Relaxed structures from a DFT study of these cases:
- the reaction Zn(CH3COO)* + F* + CH3COOH(g) → Zn(CH3COO)2* + HF(g) at a top Zn atom (originally bonded to 4 F and 1 O) on fluorinated wurtzite ZnO(10-10), with 11.9 F per nm²
- the reaction Zn(CH3COO)2* → Zn vacancy + Zn(CH3COO)2(g) at a top Zn atom (originally bonded to 4 F and 1 O) on fluorinated wurtzite ZnO(10-10), with 11.9 F per nm²
- the reaction Zn* + 2 F* → Zn vacancy + ZnF2(g) at a top Zn atom (originally bonded to 4 F and 1 O) on fluorinated wurtzite ZnO(10-10), with 11.9 F per nm²
- the reaction Zn* + 2 F* + 2 CH3COOH(g) → Zn vacancy + Zn(CH3COO)2(g) + 2 HF(g) at a top Zn atom (originally bonded to 4 F and 1 O) on fluorinated wurtzite ZnO(10-10), with 11.9 F per nm²
- a top Zn atom (originally bonded to 4 F and 1 O) carrying 1 CH3COO (the surface has 1 F fewer) on fluorinated wurtzite ZnO(10-10), with 11.9 F per nm²
- a top Zn atom (originally bonded to 4 F and 1 O) carrying 2 CH3COO (the surface has 2 F fewer) on fluorinated wurtzite ZnO(10-10), with 11.9 F per nm²

They can include metastable forms and reference structures, such as a clean host or a free molecule. Learned potentials proposed many of the starting structures, and made any amorphous part.

A slab (C4F30H6O52Zn64), relaxed in r2SCAN+rVV10 with the first 72 atoms held:
156
Lattice="12.232 0 0 -5.4269 10.9622 0 0 0 32.5" pbc="T T F"
F 7.604 2.604 6
F 3.189 5.344 6
F -1.225 8.085 6
F 6.592 10.825 6
F 5.708 0.108 6.566
F 1.293 2.848 6.566
F 9.11 5.589 6.566
F 4.696 8.329 6.566
Zn 0.763 1.065 7.164
Zn 8.58 3.806 7.164
Zn 4.166 6.546 7.164
Zn -0.249 9.287 7.164
Zn 6.806 1.475 7.353
Zn 2.391 4.216 7.353
Zn -2.023 6.957 7.353
Zn 5.794 9.697 7.353
O 2.419 0.333 7.753
O 10.237 3.073 7.753
O 5.822 5.814 7.753
O 1.407 8.554 7.753
F 8.484 0.379 7.923
F 4.069 3.119 7.923
F -0.345 5.86 7.923
F 7.472 8.6 7.923
O 11.643 0.29 8.563
Zn 10.093 1.431 8.645
O 7.228 3.031 8.563
Zn 5.678 4.171 8.645
O 2.813 5.771 8.563
Zn 1.264 6.912 8.645
O -1.601 8.512 8.563
Zn -3.151 9.652 8.645
Zn 3.641 1.34 8.679
Zn -0.774 4.081 8.679
Zn 7.043 6.822 8.679
Zn 2.629 9.562 8.679
F 5.519 0.695 8.988
F 1.105 3.436 8.988
F 8.922 6.176 8.988
F 4.507 8.917 8.988
Zn 12.2 0.006 10.413
Zn 7.785 2.747 10.413
Zn 3.371 5.487 10.413
Zn -1.044 8.228 10.413
O 9.46 1.704 10.505
O 5.045 4.444 10.505
O 0.63 7.185 10.505
O -3.784 9.925 10.505
O 3.331 1.725 10.573
O -1.083 4.466 10.573
O 6.734 7.206 10.573
O 2.319 9.947 10.573
Zn 6.114 0.017 10.766
Zn 1.699 2.757 10.766
Zn -2.716 5.498 10.766
Zn 5.102 8.238 10.766
Zn 9.171 0.023 11.44
Zn 10.832 2.724 11.447
Zn 4.756 2.763 11.44
Zn 0.342 5.504 11.44
Zn 6.417 5.465 11.447
Zn -4.073 8.244 11.44
Zn 2.002 8.205 11.447
Zn -2.412 10.946 11.447
O 0.27 1.677 11.48
O 6.446 1.766 11.519
O 8.087 4.417 11.48
O 2.031 4.507 11.519
O -2.384 7.247 11.519
O 3.673 7.158 11.48
O -0.742 9.898 11.48
O 5.433 9.988 11.519
O 2.473 0.305 13.32
O 8.637 0.34 13.326
O 10.297 3.038 13.325
O 4.239 3.089 13.337
O 5.925 5.806 13.345
O -0.201 5.887 13.273
Zn 4.25 6.829 13.34
O 7.619 8.539 13.325
O 1.491 8.588 13.318
Zn -0.198 9.593 13.348
Zn 0.797 1.357 13.356
Zn 6.967 1.375 13.381
Zn 2.585 4.128 13.37
Zn 8.627 4.115 13.373
Zn -1.894 6.885 13.384
Zn 5.957 9.609 13.372
Zn -0.544 4.145 14.05
Zn 3.955 1.329 14.084
Zn 1.211 6.855 14.139
O 1.12 3.118 14.211
O 7.239 3.076 14.238
Zn 7.423 6.759 14.173
O 4.524 8.565 14.217
O 5.582 0.302 14.334
O 11.657 0.344 14.314
O 2.835 5.833 14.307
O 9.073 5.771 14.334
O -1.614 8.605 14.277
Zn -3.329 9.613 14.346
Zn 2.861 9.639 14.286
Zn 9.958 1.379 14.373
Zn 5.602 4.129 14.389
F 3.032 1.645 15.817
F -0.807 4.781 15.867
F 6.763 7.541 15.884
F 0.627 7.42 15.99
Zn 1.305 2.86 16.119
Zn 7.796 2.931 16.129
Zn 4.91 8.216 16.085
Zn -1.101 8.423 16.1
Zn -0.018 0.104 16.178
O 9.322 1.745 16.185
O 5.019 4.534 16.188
Zn 3.431 5.616 16.161
O -3.847 9.926 16.249
O 2.351 9.934 16.163
Zn 0.645 10.936 16.282
Zn 9.605 5.254 16.451
F 6.08 1.937 16.71
O 7.858 4.689 16.732
F -2.457 7.249 16.927
F 5.252 9.983 16.882
F 2.419 4.134 17.045
O 0.195 1.742 17.087
O 3.676 7.237 17.087
O -0.864 10.024 17.075
Zn 2.874 0.11 17.248
Zn 2.138 8.299 17.216
Zn 8.836 0.195 17.342
Zn 4.484 3.116 17.447
Zn 6.352 5.421 17.549
Zn -4.068 8.406 17.49
Zn 10.711 2.384 17.582
F -1.957 4.144 18.065
H 0.261 5.417 18.224
F 3.588 1.629 18.259
F 7.039 7.136 18.34
O 7.091 0.055 18.436
F 9.936 0.982 18.723
O 0.936 8.188 18.69
F -2.935 9.612 18.738
F 5.393 4.239 18.78
Zn -0.841 9.569 19.02
C 0.57 5.848 19.182
C 0.163 7.276 19.184
H 1.65 5.746 19.271
C 6.564 0.489 19.517
O -0.947 7.654 19.625
H 6.847 2.555 19.754
O 5.493 0.001 19.98
H 0.047 5.301 19.961
C 7.188 1.633 20.242
H 8.272 1.591 20.162
H 6.857 1.661 21.276

A slab (C4F30H6O52Zn64), relaxed in r2SCAN+rVV10 with the first 72 atoms held:
156
Lattice="12.232 0 0 -5.4269 10.9622 0 0 0 32.5" pbc="T T F"
F 7.604 2.604 6
F 3.189 5.344 6
F -1.225 8.085 6
F 6.592 10.825 6
F 5.708 0.108 6.566
F 1.293 2.848 6.566
F 9.11 5.589 6.566
F 4.696 8.329 6.566
Zn 0.763 1.065 7.164
Zn 8.58 3.806 7.164
Zn 4.166 6.546 7.164
Zn -0.249 9.287 7.164
Zn 6.806 1.475 7.353
Zn 2.391 4.216 7.353
Zn -2.023 6.957 7.353
Zn 5.794 9.697 7.353
O 2.419 0.333 7.753
O 10.237 3.073 7.753
O 5.822 5.814 7.753
O 1.407 8.554 7.753
F 8.484 0.379 7.923
F 4.069 3.119 7.923
F -0.345 5.86 7.923
F 7.472 8.6 7.923
O 11.643 0.29 8.563
Zn 10.093 1.431 8.645
O 7.228 3.031 8.563
Zn 5.678 4.171 8.645
O 2.813 5.771 8.563
Zn 1.264 6.912 8.645
O -1.601 8.512 8.563
Zn -3.151 9.652 8.645
Zn 3.641 1.34 8.679
Zn -0.774 4.081 8.679
Zn 7.043 6.822 8.679
Zn 2.629 9.562 8.679
F 5.519 0.695 8.988
F 1.105 3.436 8.988
F 8.922 6.176 8.988
F 4.507 8.917 8.988
Zn 12.2 0.006 10.413
Zn 7.785 2.747 10.413
Zn 3.371 5.487 10.413
Zn -1.044 8.228 10.413
O 9.46 1.704 10.505
O 5.045 4.444 10.505
O 0.63 7.185 10.505
O -3.784 9.925 10.505
O 3.331 1.725 10.573
O -1.083 4.466 10.573
O 6.734 7.206 10.573
O 2.319 9.947 10.573
Zn 6.114 0.017 10.766
Zn 1.699 2.757 10.766
Zn -2.716 5.498 10.766
Zn 5.102 8.238 10.766
Zn 9.171 0.023 11.44
Zn 10.832 2.724 11.447
Zn 4.756 2.763 11.44
Zn 0.342 5.504 11.44
Zn 6.417 5.465 11.447
Zn -4.073 8.244 11.44
Zn 2.002 8.205 11.447
Zn -2.412 10.946 11.447
O 0.27 1.677 11.48
O 6.446 1.766 11.519
O 8.087 4.417 11.48
O 2.031 4.507 11.519
O -2.384 7.247 11.519
O 3.673 7.158 11.48
O -0.742 9.898 11.48
O 5.433 9.988 11.519
O 2.502 0.321 13.308
O 8.612 0.309 13.3
Zn 0.835 1.367 13.345
O 10.291 3.05 13.313
O -0.232 5.83 13.331
O 5.888 5.793 13.326
O 1.502 8.538 13.32
O 7.64 8.6 13.311
Zn -0.186 9.542 13.339
Zn 6.985 1.412 13.386
O 4.252 3.1 13.352
Zn 2.598 4.139 13.367
Zn 8.606 4.069 13.354
Zn 4.216 6.846 13.351
Zn -1.869 6.926 13.388
Zn 5.947 9.636 13.375
Zn 4 1.331 14.104
Zn -0.566 4.111 14.143
Zn 7.319 6.847 14.06
O 5.605 0.27 14.224
O 1.119 3.142 14.217
Zn 1.198 6.839 14.198
O 4.532 8.578 14.229
O 11.68 0.371 14.285
Zn 9.951 1.344 14.286
O 7.278 3.087 14.337
O 2.839 5.823 14.325
O 8.977 5.819 14.262
Zn -3.247 9.624 14.335
Zn 2.821 9.633 14.339
Zn 5.607 4.116 14.43
O -1.56 8.581 14.366
F 2.969 1.518 15.794
F 6.751 7.501 15.87
F 0.552 7.221 16.014
Zn 0.066 0.13 16.127
O 9.315 1.637 16.076
Zn 1.43 2.815 16.095
F -1.274 4.262 16.077
Zn 9.247 5.399 16.135
Zn 4.864 8.255 16.113
Zn 6.1 0.066 16.178
F 5.604 2.055 16.179
O 5.112 4.678 16.217
Zn 3.469 5.697 16.178
Zn -0.968 8.407 16.232
O -3.816 9.91 16.196
O 2.304 9.973 16.171
Zn 7.696 2.728 16.294
F -2.509 7.234 16.856
F 5.405 9.979 16.889
O 0.251 1.772 17.049
F 2.556 4.086 17.01
O 8.075 4.393 17.141
O 3.652 7.283 17.123
O -0.793 10.101 17.084
Zn 10.724 2.421 17.179
Zn 2.893 0.024 17.312
Zn 8.981 0.173 17.433
Zn 4.429 3.136 17.425
Zn 8.028 8.375 17.352
Zn 6.433 5.281 17.583
Zn 2.29 8.499 17.568
O 7.141 1.229 17.941
F 3.564 1.601 18.264
F 7.103 6.995 18.317
F 0.669 8.313 18.575
F 9.975 1.47 18.653
O -3.291 9.58 18.736
F 5.426 4.085 18.787
F 3.16 9.799 18.766
Zn -0.204 10.003 18.969
C 6.895 1.311 19.203
H 7.939 3.168 19.4
O 6.134 0.5 19.787
C -2.812 9.266 19.896
C 7.549 2.369 20.023
O -1.632 9.509 20.216
H 8.087 7.699 20.407
H 8.384 1.895 20.544
H 6.841 2.747 20.757
C -3.733 8.602 20.863
H -4.579 9.264 21.054
H -3.22 8.366 21.789
